Relaxed surfaces of La4Ge2Bi (I-42d)

Miller indices refer to the conventional cell with roughly a = 9.6 Å, c = 9.5 Å. A slab's termination, or an adsorbate's site, needn't be the most stable one. Unless it was free, the lattice is the bulk crystal's, which may come from another functional.

A (100) slab (6 Bi, 12 Ge and 24 La atoms, net moment 8 μB), relaxed in r2SCAN:
42
Lattice="9.4841 0 0 0 9.6188 0 0 0 30.0682" pbc="T T F"
La 2.257 4.993 7.898
La 0.507 0.705 8.705
Ge 1.237 7.408 9.119
Ge 0.385 3.589 9.516
La 7.981 6.295 9.603
La 4.064 8.028 9.769
Bi 4.817 4.807 9.853
Bi 6.997 9.521 9.876
La 3.73 1.787 10.958
La 7.38 2.918 11.131
Ge 0.811 2.21 11.703
La 1.64 5.294 11.78
La 0.527 8.814 11.936
Ge 8.204 6.009 12.587
Ge 3.477 8.399 12.655
La 5.242 5.452 13.269
La 6.402 8.978 13.261
Ge 5.84 2.382 13.838
La 2.944 1.694 14.392
La 8.734 3.127 14.487
Bi 9.392 0 15.034
Bi 2.271 4.809 15.034
La 8.734 6.492 15.582
La 2.944 7.924 15.676
Ge 5.84 7.236 16.23
La 6.402 0.641 16.807
La 5.242 4.166 16.799
Ge 3.477 1.219 17.413
Ge 8.204 3.609 17.481
La 0.527 0.805 18.132
La 1.64 4.324 18.289
Ge 0.811 7.408 18.365
La 7.38 6.7 18.937
La 3.73 7.832 19.11
Bi 6.997 0.098 20.192
Bi 4.817 4.812 20.215
La 4.064 1.591 20.299
La 7.981 3.324 20.466
Ge 0.385 6.03 20.552
Ge 1.237 2.211 20.949
La 0.507 8.913 21.363
La 2.257 4.626 22.17

A (100) slab (6 Bi, 12 Ge and 24 La atoms, net moment 2.7 μB), relaxed in r2SCAN with the first 17 atoms held:
42
Lattice="9.4841 0 0 0 9.6188 0 0 0 29.6623" pbc="T T F"
La 5.401 5.453 12.223
La 6.454 8.975 12.223
Ge 5.928 2.405 12.629
La 3.03 1.672 13.251
La 8.825 3.138 13.251
Bi 0 0 13.895
Bi 2.371 4.809 13.895
La 8.825 6.481 14.539
La 3.03 7.947 14.539
Ge 5.928 7.214 15.161
La 6.454 0.644 15.567
La 5.401 4.166 15.567
Ge 3.557 1.266 16.3
Ge 8.299 3.543 16.3
La 0.659 0.644 17.033
La 1.712 4.166 17.033
Ge 1.186 7.214 17.439
Ge 1.186 7.214 8.323
La 7.829 6.71 8.565
La 4.026 7.718 8.565
Bi 6.8 0.09 8.919
Bi 5.056 4.719 8.919
La 4.061 1.788 9.923
La 7.794 3.021 9.923
Ge 1.186 2.405 10.697
La 1.74 5.404 10.659
La 0.632 9.024 10.659
Ge 8.304 6.044 11.513
Ge 3.551 8.384 11.513
La 7.757 6.55 18.012
La 4.098 7.878 18.012
Bi 7.096 0.088 18.714
Bi 4.759 4.721 18.714
La 4.018 1.611 19.359
La 7.838 3.198 19.359
Ge 1.186 2.405 19.72
La 1.593 5.445 20.347
La 0.778 8.983 20.347
Ge 8.195 6.487 21.027
Ge 3.661 7.941 21.027
La 5.471 5.554 21.69
La 6.384 8.874 21.69

A (211) slab (6 Bi, 12 Ge and 24 La atoms, net moment 5.3 μB), relaxed in r2SCAN with the first 18 atoms held:
42
Lattice="8.2914 0 0 -0.1552 13.5072 0 0 0 27.1159" pbc="T T F"
La 1.798 2.813 11.425
La 5.969 9.505 11.461
La 7.403 5.163 11.738
La 3.009 6.88 11.791
La 0.383 12.671 12.352
La 4.528 12.735 12.461
Bi 7.013 1.841 12.833
Ge 2.807 10.238 12.807
La 0.364 8.618 13.66
Ge 1.416 5.27 13.838
Bi 5.579 6.914 13.812
La 4.442 3.582 13.859
Ge 2.85 1.008 14.25
Ge 6.953 11.139 14.354
La 4.51 9.599 15.342
La 0.545 2.783 15.378
La 5.876 0.158 15.709
La 1.824 11.949 15.655
La 4.844 11.682 8.087
La 0.143 0.65 8.177
La 6.131 6.048 8.663
Bi 3.972 8.534 8.659
La 1.855 5.756 8.758
Ge 8.088 3.567 8.962
Bi 2.698 13.476 9.71
La 5.679 1.907 9.86
La 1.473 10.242 9.99
Ge 6.877 12.167 10.029
Ge -0.039 7.648 10.345
Ge 4.238 4.497 10.443
La 7.402 6.068 16.544
La 3.325 5.959 16.573
Ge 5.615 3.41 16.696
Bi 1.345 8.676 16.819
Ge 4.2 11.95 17.597
La 3.182 1.731 17.703
La 7.007 10.523 17.677
Bi 0.221 0.105 17.896
Ge 5.417 7.961 17.925
Ge 1.365 4.172 17.988
La 7.36 2.825 18.983
La 3.363 9.583 19.061

A (110) slab (8 Bi, 16 Ge and 32 La atoms, net moment 6.1 μB), relaxed in r2SCAN with the first 18 atoms held:
56
Lattice="8.2914 0 0 -2.5569 15.5598 0 0 0 29.243" pbc="T T F"
La 4.442 6.792 12.858
La -0.982 14.571 12.858
La 3.009 2.902 12.984
La 5.876 10.682 12.984
Ge -0.017 1.433 13.816
Ge 2.85 9.213 13.816
La 7.403 4.357 13.895
La 1.979 12.137 13.895
Bi 4.146 0 14.622
Bi -1.278 7.78 14.622
La 1.798 6.23 15.348
La 4.665 14.01 15.348
Ge 4.241 4.402 15.427
Ge -1.183 12.182 15.427
La 1.816 2.07 16.259
La 4.683 9.85 16.259
La 5.962 2.07 16.385
La 0.538 9.85 16.385
Bi 1.689 3.968 7.825
La 4.321 2.124 8.584
La -0.974 9.997 8.72
Ge 6.67 0.33 8.978
Ge 1.371 8.36 9.047
La -0.519 6.014 9.505
La 3.282 6.106 9.607
La -2.185 13.792 9.596
La 2.087 13.789 9.575
La 0.363 2.328 10.244
Ge 2.792 0.417 10.507
Ge 5.716 8.255 10.502
La 3.319 10.196 10.456
Bi 5.579 3.926 11.036
Bi 0.145 11.699 11.196
La 5.972 0.505 11.986
Ge 1.412 5.357 12.044
La 0.538 8.307 12.036
Ge 4.239 13.085 11.99
Ge 0.077 4.429 17.19
La 5.9 6.259 17.221
La 0.471 14.017 17.24
Ge 2.997 12.215 17.262
Bi 2.817 7.794 18.114
Bi 8.277 0.031 18.163
Ge 4.171 1.362 18.696
Ge -1.229 9.197 18.77
La 6.118 12.122 18.821
La 3.198 4.324 18.925
La 7.052 2.963 19.63
La 1.589 10.689 19.605
La 2.999 14.383 19.615
La 0.181 6.521 19.777
Ge 5.669 5.551 20.199
Ge 0.281 13.273 20.277
La 4.878 8.282 20.538
La 2.062 0.569 20.645
Bi 1.298 3.674 21.428

A (321) slab (8 Bi, 16 Ge and 32 La atoms, net moment 6.5 μB), relaxed in r2SCAN with the first 27 atoms held:
56
Lattice="8.2914 0 0 -3.0224 20.6047 0 0 0 27.3475" pbc="T T F"
Ge 2.695 5.953 11.686
La 4.51 0.918 11.823
La 4.287 8.555 11.791
Ge 2.652 15.289 12.024
La 0.227 17.764 12.04
Ge 1.261 10.216 12.092
La 4.373 17.806 12.158
Bi 5.424 11.834 12.379
La 1.824 3.166 12.577
La 0.209 13.537 12.554
La 5.721 4.841 12.956
Bi -1.589 20.3 13.021
La 0.39 7.481 13.131
Ge -1.494 15.88 13.714
Ge 2.539 19.214 14.254
La 7.155 1.211 14.359
La 4.355 14.179 14.391
Ge 5.519 7.945 14.592
La 3.095 10.421 14.608
Ge 4.128 2.872 14.66
La -1.051 10.462 14.727
Bi 0 4.49 14.947
La 3.076 6.193 15.122
La 1.668 16.427 15.145
La 5.566 18.102 15.524
Bi 1.278 12.957 15.589
La 3.257 0.137 15.699
La 0.03 19.982 8.251
La 1.379 15.896 9.293
Ge 2.512 2.08 9.541
Ge -0.015 13.276 9.462
Ge -1.51 17.834 9.595
Bi 2.579 19.049 9.723
La 4.571 4.315 9.808
La 0.551 4.627 9.764
La 0.118 0.263 10.13
La -0.882 10.502 10.121
Bi 6.694 7.063 10.201
La 5.874 14.934 10.403
La 2.727 12.396 10.51
Ge 6.973 2.738 11.211
Ge 1.3 8.521 16.029
Ge 5.191 11.825 16.698
La 7.237 6.87 16.821
La -1.431 14.557 16.768
Ge 4.086 15.993 17.026
Ge 0.078 0.596 17.131
La 5.988 2.957 17.211
La 2.15 3.088 17.256
La 4.029 8.881 17.407
Bi -0.095 17.585 17.666
La 2.907 19.292 17.689
La 3.184 13.432 18.031
Bi 4.408 5.688 18.203
Ge 4.103 1.02 18.498
La -1.216 20.089 19.215

A (112) slab (6 Bi, 12 Ge and 24 La atoms, net moment 4.6 μB), relaxed in r2SCAN with the first 14 atoms held:
42
Lattice="8.2914 0 0 0 13.603 0 0 0 26.7487" pbc="T T F"
La 2.921 7.528 11.71
La 7.067 9.475 11.71
La 0.227 1.637 11.98
La 4.373 1.763 11.98
Ge 2.539 4.206 12.617
Ge 6.685 12.798 12.617
Ge 5.364 7.607 13.539
Ge 1.218 9.397 13.539
La 0.235 6.075 13.583
La 4.381 10.929 13.583
Bi 2.557 0 14.05
Bi 6.703 3.401 14.05
La 4.132 5.164 15.039
La 8.278 11.84 15.039
La 0.214 0.437 8.059
La 4.36 2.964 8.059
La 5.862 8.36 8.322
La 1.716 8.644 8.322
Ge 3.771 6.152 8.728
Ge 7.917 10.852 8.728
Ge 2.602 0.977 9.675
Ge 6.747 2.423 9.675
La 1.572 4.125 9.722
La 5.717 12.879 9.722
Bi 8.102 6.812 10.129
Bi 3.956 10.192 10.129
La 5.547 5.021 11.081
La 1.401 11.983 11.081
La 5.669 0.672 15.456
La 1.524 2.729 15.456
La 2.841 8.53 16.202
La 6.986 8.474 16.202
Ge 1.108 5.781 16.463
Ge 5.254 11.223 16.463
Ge 8.169 0.893 17.288
Ge 4.024 2.507 17.288
La 6.822 3.837 17.454
La 2.676 13.166 17.454
Bi 5.101 6.655 18.054
Bi 0.955 10.349 18.054
La 2.719 4.726 18.675
La 6.864 12.278 18.675

A (310) slab (8 Bi, 16 Ge and 32 La atoms, net moment 6.4 μB), relaxed in r2SCAN with the first 25 atoms held:
56
Lattice="9.4841 0 0 -4.7421 15.2086 0 0 0 27.5381" pbc="T T F"
Ge -3.557 14.048 11.942
La 7.773 4.701 12.001
Ge 3.557 10.205 12.022
La 1.712 7.223 12.244
La -0.659 14.94 12.3
Bi 7.113 1.521 12.383
La 4.083 3.311 12.465
La -3.03 11.027 12.521
Ge -1.186 8.045 12.743
Ge 1.186 4.202 12.823
La 3.03 13.549 12.764
La 5.401 7.686 13.635
Bi 0 12.167 13.903
La 0.659 1.439 14.172
Ge 5.928 4.923 14.984
La 3.03 10.784 15.043
Ge 3.557 1.08 15.064
La -0.659 5.815 15.342
La -3.03 13.306 15.286
Bi 2.371 7.604 15.424
La -0.659 9.394 15.506
La 6.454 1.902 15.563
La 3.03 4.424 15.806
Ge 3.557 14.128 15.784
Ge 5.928 10.286 15.865
Bi -4.57 15.174 7.804
La 5.386 4.187 8.353
La -1.689 13.961 8.93
Ge 8.189 4.06 9.122
La 6.697 1.037 9.208
Bi -2.596 10.672 9.159
La 1.644 4.933 9.314
Ge 1.238 7.88 9.3
La 4.034 8.792 9.405
La 4.121 12.651 9.53
Ge 3.759 1.975 9.67
La -1.655 7.527 9.706
Ge 1.168 13.443 10.044
La 0.744 1.604 10.51
Bi 4.768 6.061 10.834
La 0.611 10.603 10.959
La 0.64 13.748 16.873
Bi 0.046 3.06 17.008
La 5.417 7.533 17.25
Ge 1.161 10.898 17.791
La 3.067 1.574 18.083
La 4.113 11.682 18.117
Ge -1.109 7.209 18.181
La 8.724 0.288 18.449
La 6.389 4.24 18.434
Ge 5.947 1.302 18.492
La 1.841 8.048 18.52
Ge 3.477 5.247 18.682
La -1.631 10.441 18.697
Bi -2.616 13.641 18.683
La 0.636 5.022 19.442

A (301) slab (8 Bi, 16 Ge and 32 La atoms, net moment 6.8 μB), relaxed in r2SCAN with the first 24 atoms held:
56
Lattice="9.6188 0 0 -4.8094 15.0171 0 0 0 26.9684" pbc="T T F"
Ge -1.266 7.926 11.175
La 3.138 12.484 11.493
Bi 0 12.065 12.314
Ge 2.405 0.823 12.375
La 5.453 6.413 12.46
La 8.975 1.451 12.591
Ge 6.075 3.433 12.694
La 1.672 8.988 12.675
La -3.138 12.896 12.713
La -0.644 5.416 12.797
La 5.453 0.454 12.928
Ge 2.405 6.044 13.013
Bi 4.809 9.819 13.074
La -1.672 9.4 13.895
Ge 3.543 13.958 14.213
La 3.138 3.499 14.531
Bi 0 3.081 15.352
Ge 7.214 6.855 15.412
La 0.644 12.445 15.498
La 4.166 7.484 15.628
La 1.672 0.003 15.712
Ge 1.266 9.466 15.731
La 6.481 3.911 15.75
La 4.166 11.448 15.835
La 3.485 12.523 8.169
La -1.711 6.531 8.638
Ge 3.842 1.612 8.804
Bi 4.854 5.928 9.16
La 1.018 0.561 9.42
Ge 2.422 10.069 9.533
La -0.629 10.384 9.524
La -0.343 13.965 9.506
La 6.492 2.816 9.583
Ge -3.416 12.392 9.556
Bi 0.02 3.949 9.759
La 1.806 7.056 9.846
La 5.382 9.384 9.904
Ge 2.698 14.975 9.959
La 3.106 3.479 10.95
Bi 4.833 0.786 16.065
La 0.607 6.471 16.103
Ge -2.375 12.109 16.185
La 7.887 0.421 17.179
Ge 3.558 4.919 17.23
La -1.666 9.458 17.539
Ge 2.271 12.69 18.235
Bi 4.933 9.221 18.538
La 0.46 3.535 18.577
La -0.735 13.558 18.582
Ge 1.598 0.57 18.721
La 4.194 2.454 18.726
Ge 7.128 3.138 18.691
La 6.344 6.039 18.696
La 1.833 9.714 18.682
La 5.291 12.686 18.938
Bi -0.152 7.008 19.252

A (001) slab (6 Bi, 12 Ge and 24 La atoms, net moment 3.7 μB), relaxed in r2SCAN with the first 14 atoms held:
42
Lattice="9.6188 0 0 0 9.6188 0 0 0 29.2067" pbc="T T F"
La 6.481 0.644 12.562
La 3.138 8.975 12.562
Ge 3.543 2.405 13.088
Ge 6.075 7.214 13.088
La 6.481 4.166 13.614
La 3.138 5.453 13.614
Bi 0 4.809 14.274
La 0.644 1.672 14.933
La 8.975 7.947 14.933
Ge 7.214 1.266 15.459
Ge 2.405 8.353 15.459
La 4.166 1.672 15.985
La 5.453 7.947 15.985
Bi 4.809 4.809 16.645
La 8.046 4.326 8.004
La 1.573 5.293 8.004
Ge 0.809 2.38 8.348
Ge 8.81 7.238 8.348
La 7.946 0.556 8.97
La 1.673 9.063 8.97
Bi 4.809 0 9.499
La 4.125 3.078 10.151
La 5.494 6.541 10.151
Ge 7.139 3.617 10.711
Ge 2.48 6.002 10.711
La 0.629 3.148 11.278
La 8.99 6.471 11.278
Bi 0 0 11.864
La 7.924 4.145 17.241
La 1.695 5.474 17.241
Ge 1.191 2.39 17.817
Ge 8.428 7.229 17.817
La 7.893 0.575 18.508
La 1.726 9.043 18.508
Bi 4.809 0 18.987
La 4.251 3.133 19.598
La 5.368 6.485 19.598
Ge 7.216 4.07 20.142
Ge 2.403 5.549 20.142
La 0.423 3.087 20.672
La 9.195 6.532 20.672
Bi 0 0 21.305
